Relaxed point defects in Pa3SbN4 (R-3m)

Each is one defect in a periodic cell, named by the atoms that it adds and removes. Nearby atoms may have rearranged, and its site needn't be the most stable one. Unless it was free, the lattice is the bulk crystal's, which may come from another functional.

One interstitial He atom (HeN28Pa21Sb7), relaxed in r2SCAN with the lattice free:
57
Lattice="-9.7395 -3.3739 0 17.5311 -3.3739 0 29.2185 -5.6231 10.4646" pbc="T T T"
Pa 7.812 -6.737 0.005
Pa -5.84 -3.373 0.015
Pa -1.949 -3.397 0.005
Pa 1.945 -3.371 0.015
Pa 5.843 -3.378 0.015
Pa 9.74 -3.374 0.013
Pa 13.616 -3.361 0.005
N 1.938 -5.611 0.819
N 5.843 -5.618 0.838
N 9.755 -5.621 0.819
N 13.631 -5.626 0.838
N 0.005 -2.252 0.838
N 7.786 -2.264 0.819
N 3.896 -2.249 0.832
He 15.583 -4.498 1.885
N 11.7 -6.75 2.482
N 15.584 -6.807 2.491
N 7.843 -6.717 2.491
N 1.944 -3.362 2.482
N 5.836 -3.383 2.482
N 9.74 -3.374 2.471
N 13.583 -3.345 2.491
Pa 1.942 -5.62 2.973
Pa 5.842 -5.613 2.971
Pa 9.745 -5.619 2.973
Pa 13.627 -5.629 2.971
Pa 17.541 -5.627 2.971
Pa 21.427 -5.623 2.973
Pa 7.792 -2.256 2.973
Sb 13.635 -7.87 5.247
Sb 21.429 -7.873 5.247
Sb 15.583 -4.498 5.244
Sb 19.478 -4.5 5.247
Sb 17.527 -7.869 5.252
Sb 25.322 -7.877 5.252
Sb 11.692 -4.496 5.252
Pa 29.218 -10.122 7.519
Pa 15.583 -6.746 7.52
Pa 19.479 -6.748 7.519
Pa 23.375 -6.747 7.519
Pa 27.271 -6.748 7.531
Pa 31.168 -6.748 7.52
Pa 35.061 -6.749 7.52
N 19.485 -8.997 8.019
N 23.375 -8.997 8.016
N 27.268 -9.002 8.019
N 31.166 -8.997 8.016
N 35.062 -8.997 8.016
N 21.427 -5.623 8.015
N 25.32 -5.618 8.019
N 29.21 -10.118 9.66
N 33.114 -10.122 9.662
N 37.011 -10.131 9.66
N 23.382 -6.742 9.66
N 27.271 -6.748 9.662
N 31.166 -6.747 9.662
N 35.063 -6.748 9.662
